Relaxed crystal structures

Ca2ScIrO6 (C2/m), relaxed in r2SCAN:
{"group": "C2/m", "cell": {"a": 9.493, "b": 5.552, "c": 5.56, "beta": 125.12}, "sites": [["Ca", "4i", 0.2477, 0, 0.7283], ["Sc", "2a", 0, 0, 0], ["Ir", "2d", 0, 0.5, 0.5], ["O", "4i", 0.2602, 0, 0.1606], ["O", "8j", 0.0555, 0.2547, 0.3129]]}

Ca2CrOsO6 (P21/c), relaxed in r2SCAN:
{"group": "P2_1/n", "cell": {"a": 5.346, "b": 5.46, "c": 7.619, "beta": 89.91}, "sites": [["Ca", "4e", 0.989, 0.0493, 0.2492], ["Cr", "2c", 0.5, 0, 0.5], ["Os", "2b", 0.5, 0, 0], ["O", "4e", 0.0834, 0.4793, 0.2501], ["O", "4e", 0.7039, 0.2927, 0.0436], ["O", "4e", 0.2046, 0.206, 0.9573]]}

Ca2NiOsO6 (P21/c), relaxed in r2SCAN:
{"group": "P2_1/n", "cell": {"a": 5.334, "b": 5.558, "c": 7.588, "beta": 89.7}, "sites": [["Ca", "4e", 0.9844, 0.0588, 0.2493], ["Ni", "2c", 0.5, 0, 0.5], ["Os", "2b", 0.5, 0, 0], ["O", "4e", 0.0931, 0.4713, 0.2572], ["O", "4e", 0.6868, 0.2905, 0.0474], ["O", "4e", 0.2084, 0.1945, 0.9521]]}

Ca2MnTcO6 (P21/c), relaxed in r2SCAN:
{"group": "P2_1/n", "cell": {"a": 5.322, "b": 5.414, "c": 7.571, "beta": 89.87}, "sites": [["Ca", "4e", 0.9899, 0.0469, 0.2495], ["Mn", "2c", 0.5, 0, 0.5], ["Tc", "2b", 0.5, 0, 0], ["O", "4e", 0.0806, 0.4813, 0.243], ["O", "4e", 0.7128, 0.2987, 0.0416], ["O", "4e", 0.1986, 0.214, 0.9579]]}

Ca2ReTcO6 (R-3), relaxed in r2SCAN:
{"group": "R-3", "cell": {"a": 5.551, "c": 13.18}, "sites": [["Ca", "6c", 0, 0, 0.2502], ["Re", "3a", 0, 0, 0], ["Tc", "3b", 0, 0, 0.5], ["O", "18f", 0.0008, 0.4166, 0.7497]]}

Ca2CrRuO6 (P21/m), relaxed in r2SCAN:
{"group": "P2_1/m", "cell": {"a": 5.424, "b": 7.626, "c": 5.317, "beta": 89.98}, "sites": [["Ca", "2e", 0.0431, 0.25, 0.9967], ["Ca", "2e", 0.5551, 0.25, 0.5137], ["Cr", "2c", 0, 0, 0.5], ["Ru", "2b", 0.5, 0, 0], ["O", "2e", 0.4772, 0.25, 0.0898], ["O", "2e", 0.9787, 0.25, 0.4217], ["O", "4f", 0.2941, 0.0413, 0.7061], ["O", "4f", 0.7919, 0.0416, 0.7968]]}

Ca2CrRuO6 (P21/c), relaxed in r2SCAN:
{"group": "P2_1/c", "cell": {"a": 5.19, "b": 7.3, "c": 5.987, "beta": 106.77}, "sites": [["Ca", "4e", 0.4876, 0.2476, 0.8718], ["Cr", "2a", 0, 0, 0], ["Ru", "2c", 0, 0, 0.5], ["O", "4e", 0.1329, 0.2492, 0.0331], ["O", "4e", 0.256, 0.5517, 0.8175], ["O", "4e", 0.2574, 0.5517, 0.311]]}
